Relaxed crystal structures

LaIr (Pnma), relaxed in r2SCAN:
{"group": "Pnma", "cell": {"a": 7.748, "b": 4.208, "c": 5.891}, "sites": [["La", "4c", 0.1774, 0.25, 0.1376], ["Ir", "4c", 0.0518, 0.25, 0.6429]]}

LaRh (Pnma), relaxed in PBEsol:
{"group": "Pnma", "cell": {"a": 7.525, "b": 4.139, "c": 5.812}, "sites": [["La", "4c", 0.1785, 0.25, 0.1464], ["Rh", "4c", 0.0539, 0.25, 0.6572]]}

RuAs (Pnma), relaxed in PBEsol:
{"group": "Pnma", "cell": {"a": 5.687, "b": 3.304, "c": 6.338}, "sites": [["Ru", "4c", 0.0024, 0.25, 0.2028], ["As", "4c", 0.1956, 0.25, 0.568]]}
